Relaxed surfaces of ReTe2Cl12 (P-1)

Miller indices refer to the conventional cell with roughly a = 6.5 Å, b = 7.0 Å, c = 10.6 Å, alpha = 70.9°, beta = 76.2°, gamma = 64.4°. A slab's termination, or an adsorbate's site, needn't be the most stable one. Unless it was free, the lattice is the bulk crystal's, which may come from another functional.

A (01-1) slab (48 Cl, 4 Re and 8 Te atoms), relaxed in r2SCAN+rVV10:
60
Lattice="6.4736 0 0 0.8177 13.3877 0 0 0 32.7914" pbc="T T F"
Cl 3.924 9.212 6.877
Cl 4.614 2.44 7.357
Cl 6.223 5.982 7.668
Cl 6.97 9.58 8.277
Cl 1.463 3.271 8.538
Cl 2.54 0.057 8.613
Te 5.039 8.385 8.781
Cl 2.805 6.306 8.854
Te 3.805 1.834 9.445
Re 0.863 5.262 9.639
Cl 5.604 0.417 9.906
Cl 4.201 9.971 10.292
Cl 5.388 4.184 10.431
Cl 6.647 7.234 10.781
Cl 1.994 4.636 11.584
Cl 2.01 1.199 11.932
Cl 1.255 11.052 11.909
Cl 5.087 1.79 13.029
Cl 4.61 12.092 13.056
Cl 4.716 5.517 13.542
Cl 5.742 8.912 13.694
Re 3.153 0.794 13.932
Te 6.596 4.199 14.007
Te 7.02 10.823 14.121
Cl 2.417 9.564 14.726
Cl 2.535 2.886 14.844
Cl 1.319 6.049 14.767
Cl 2.028 13.237 14.867
Cl 4.361 0.33 15.909
Cl 5.842 3.612 16.127
Cl 4.447 7.216 16.659
Cl 5.927 10.498 16.879
Cl 1.279 7.942 17.942
Cl 2.605 10.978 17.922
Cl 2.496 4.779 18.018
Cl 1.399 1.264 18.062
Te 3.269 0.004 18.668
Te 3.692 6.628 18.78
Re 0.662 10.033 18.856
Cl 4.547 1.915 19.094
Cl 5.571 5.309 19.244
Cl 6.496 12.122 19.734
Cl 5.201 9.037 19.759
Cl 1.804 9.626 20.856
Cl 3.378 13.163 20.88
Cl 1.819 6.189 21.202
Cl 3.64 3.592 22.006
Cl 4.899 6.641 22.355
Cl 6.087 0.852 22.501
Cl 4.683 10.408 22.882
Re 2.95 5.565 23.147
Te 6.481 8.992 23.342
Cl 1.008 4.522 23.933
Te 5.247 2.443 24.007
Cl 2.351 7.556 24.247
Cl 1.273 10.769 24.174
Cl 3.316 1.248 24.513
Cl 4.064 4.845 25.119
Cl 5.673 8.384 25.43
Cl 6.361 1.622 25.916

A (001) slab (48 Cl, 4 Re and 8 Te atoms), relaxed in r2SCAN+rVV10:
60
Lattice="6.4736 0 0 0.5431 12.5359 0 0 0 33.1272" pbc="T T F"
Cl 5.383 3.198 7.257
Cl 2.418 9.466 7.257
Cl 0.885 5.897 7.952
Cl 4.393 12.165 7.952
Cl 1.993 2.712 8.512
Cl 5.501 8.98 8.512
Te 6.608 4.002 9.081
Te 3.643 10.27 9.081
Cl 4.153 5.534 9.433
Cl 1.188 11.802 9.433
Cl 5.28 1.759 10.567
Cl 2.314 8.027 10.567
Cl 1.569 4.938 11.468
Cl 5.077 11.206 11.468
Re 0 0.001 11.578
Re 3.508 6.269 11.578
Cl 1.937 1.334 11.684
Cl 5.445 7.602 11.684
Cl 4.702 4.513 12.594
Cl 1.737 10.781 12.594
Cl 5.833 0.735 13.725
Cl 2.868 7.003 13.725
Te 3.38 2.259 14.072
Te 0.415 8.527 14.072
Cl 1.517 3.559 14.63
Cl 5.026 9.827 14.63
Cl 2.621 0.355 15.181
Cl 6.13 6.623 15.181
Cl 4.594 3.052 15.906
Cl 1.629 9.32 15.906
Cl 2.697 5.895 17.221
Cl 6.205 12.163 17.221
Cl 1.162 2.324 17.946
Cl 4.67 8.592 17.946
Cl 5.774 5.388 18.498
Cl 2.809 11.656 18.498
Te 0.403 0.42 19.055
Te 3.911 6.688 19.055
Cl 4.423 1.943 19.402
Cl 1.458 8.211 19.402
Cl 2.589 4.433 20.533
Cl 6.097 10.701 20.533
Cl 1.846 1.345 21.443
Cl 5.354 7.613 21.443
Re 3.783 2.678 21.55
Re 0.818 8.946 21.55
Cl 5.722 4.008 21.659
Cl 2.757 10.276 21.659
Cl 4.977 0.92 22.561
Cl 2.012 7.188 22.561
Cl 3.138 3.412 23.694
Cl 6.647 9.68 23.694
Te 0.683 4.945 24.046
Te 4.191 11.213 24.046
Cl 5.299 6.235 24.615
Cl 2.333 12.502 24.615
Cl 6.407 3.05 25.176
Cl 3.441 9.317 25.176
Cl 1.908 5.749 25.871
Cl 5.416 12.017 25.871

A (112) slab (72 Cl, 6 Re and 12 Te atoms), relaxed in r2SCAN+rVV10:
90
Lattice="12.5542 0 0 -0.1877 14.3648 0 0 0 27.8497" pbc="T T F"
Cl 12.508 1.205 7.215
Cl 12.414 8.387 7.215
Cl 11.315 4.724 7.373
Cl 11.221 11.907 7.373
Cl 8.34 3.913 8.592
Cl 8.246 11.095 8.592
Cl 9.455 7.096 8.674
Cl 9.361 14.278 8.674
Cl 2.758 0.131 8.774
Cl 2.664 7.314 8.774
Cl 1.934 3.46 8.861
Cl 1.84 10.643 8.861
Te 0.883 1.43 9.332
Te 0.789 8.613 9.332
Re 10.307 4.985 9.401
Re 10.213 12.167 9.401
Te 7.262 1.376 9.539
Te 7.168 8.559 9.539
Cl 5.343 2.627 10.038
Cl 6.111 6.524 9.973
Cl 5.25 9.809 10.038
Cl 6.017 13.707 9.973
Cl 11.093 2.922 10.206
Cl 10.999 10.104 10.206
Cl 12.208 6.027 10.306
Cl 12.114 13.209 10.306
Cl 9.14 5.298 11.482
Cl 9.046 12.481 11.482
Cl 8.209 1.645 11.609
Cl 8.116 8.827 11.609
Cl 3.306 5.26 11.754
Cl 3.212 12.443 11.754
Cl 2.319 1.586 11.887
Cl 2.225 8.769 11.887
Cl 11.779 0.922 13.039
Cl 11.685 8.104 13.039
Cl 0.432 3.999 13.166
Cl 0.338 11.182 13.166
Cl 6.114 4.238 13.302
Cl 6.02 11.421 13.302
Cl 5.341 0.368 13.413
Cl 5.247 7.55 13.413
Re 1.177 1.898 13.925
Te 4.229 5.5 13.897
Re 1.083 9.081 13.925
Te 4.135 12.682 13.897
Te 10.586 5.479 13.953
Te 10.492 12.662 13.953
Cl 9.567 3.429 14.437
Cl 9.473 10.611 14.437
Cl 8.7 6.741 14.547
Cl 8.606 13.923 14.547
Cl 1.828 6.98 14.683
Cl 1.734 14.162 14.683
Cl 3.129 2.875 14.81
Cl 3.035 10.057 14.81
Cl 0.035 2.21 15.963
Cl -0.059 9.393 15.963
Cl 11.508 5.719 16.096
Cl 11.415 12.901 16.095
Cl 6.699 2.152 16.24
Cl 6.605 9.334 16.24
Cl 5.674 5.681 16.368
Cl 5.58 12.863 16.368
Cl 2.607 4.952 17.544
Cl 2.513 12.135 17.544
Cl 3.815 0.875 17.643
Cl 3.722 8.057 17.644
Cl 9.565 1.17 17.812
Cl 9.471 8.352 17.812
Cl 8.704 4.455 17.876
Cl 8.61 11.637 17.876
Te 7.646 2.42 18.31
Te 7.553 9.603 18.31
Re 4.508 5.994 18.448
Re 4.414 13.177 18.448
Te 1.471 2.366 18.518
Te 1.377 9.549 18.518
Cl 0.42 0.336 18.989
Cl 0.326 7.519 18.989
Cl 12.151 3.666 19.075
Cl 12.057 10.848 19.075
Cl 5.359 3.883 19.176
Cl 5.265 11.066 19.176
Cl 6.474 7.066 19.258
Cl 6.38 14.249 19.258
Cl 3.499 6.255 20.476
Cl 3.406 13.437 20.476
Cl 2.4 2.592 20.635
Cl 2.306 9.774 20.635

A (110) slab (72 Cl, 6 Re and 12 Te atoms), relaxed in r2SCAN+rVV10:
90
Lattice="12.2677 0 0 -5.0545 12.4239 0 0 0 32.8341" pbc="T T F"
Cl 2.118 0.572 7.236
Cl 5.724 6.784 7.236
Cl 4.425 3.724 7.909
Cl 8.031 9.936 7.909
Te 6.296 4.947 8.596
Te -2.365 11.159 8.596
Cl 5.17 0.194 8.975
Cl 8.777 6.405 8.975
Cl 7.24 2.661 9.985
Cl -1.421 8.873 9.985
Cl 5.352 5.812 10.491
Cl -3.309 12.024 10.491
Cl -0.814 5.75 10.82
Cl 2.792 11.962 10.82
Re 6.036 0.904 11.085
Re -2.626 7.116 11.085
Cl 4.151 2.385 11.236
Cl 7.758 8.597 11.236
Cl 10.296 2.336 11.744
Cl 1.635 8.548 11.744
Cl 8.366 5.461 12.144
Cl -0.295 11.673 12.144
Cl 2.44 5.016 12.555
Cl 6.047 11.228 12.555
Cl 6.789 1.639 13.178
Cl 1.268 1.872 13.204
Cl -1.872 7.851 13.178
Cl 4.874 8.084 13.204
Te 9.321 3.17 13.696
Te 0.66 9.382 13.696
Te 3.117 3.159 13.808
Te 6.723 9.371 13.808
Cl -1.11 4.465 14.301
Cl 5.653 4.713 14.289
Cl 2.497 10.677 14.301
Cl -3.008 10.925 14.289
Cl 9.981 1.312 14.952
Cl 1.32 7.524 14.952
Cl 4.07 0.874 15.392
Cl 7.676 7.086 15.392
Cl 2.117 4.013 15.749
Cl 5.723 10.225 15.749
Cl 8.249 3.944 16.292
Cl -0.413 10.156 16.292
Re 6.396 5.396 16.417
Re -2.265 11.608 16.417
Cl 0.937 0.636 16.542
Cl 4.544 6.848 16.542
Cl 7.069 0.568 17.085
Cl -1.592 6.78 17.085
Cl 5.116 3.706 17.442
Cl -3.545 9.918 17.442
Cl -0.795 3.269 17.882
Cl 2.811 9.48 17.882
Cl 10.296 0.115 18.533
Cl 7.139 6.079 18.545
Cl 1.635 6.328 18.533
Cl -1.521 12.291 18.545
Te 6.069 1.422 19.026
Te -2.592 7.634 19.026
Te -0.136 1.411 19.138
Te 3.471 7.623 19.138
Cl 7.918 2.709 19.63
Cl -0.743 8.921 19.63
Cl 2.397 2.942 19.656
Cl 6.003 9.154 19.656
Cl -1.915 5.777 20.28
Cl 1.691 11.989 20.28
Cl 4.426 5.332 20.69
Cl -4.235 11.543 20.69
Cl 11.157 2.245 21.09
Cl 2.496 8.457 21.09
Cl 5.035 2.196 21.598
Cl 8.641 8.408 21.598
Re 3.15 3.677 21.749
Re 6.757 9.889 21.749
Cl 1.339 5.042 22.014
Cl 4.946 11.254 22.014
Cl 7.441 4.98 22.343
Cl -1.22 11.192 22.343
Cl 1.946 1.919 22.849
Cl 5.552 8.131 22.849
Cl 4.016 4.387 23.859
Cl 7.623 10.599 23.859
Te 6.497 5.845 24.238
Te -2.164 12.057 24.238
Cl 4.761 0.857 24.925
Cl 8.368 7.068 24.925
Cl 7.068 4.009 25.598
Cl -1.593 10.221 25.598
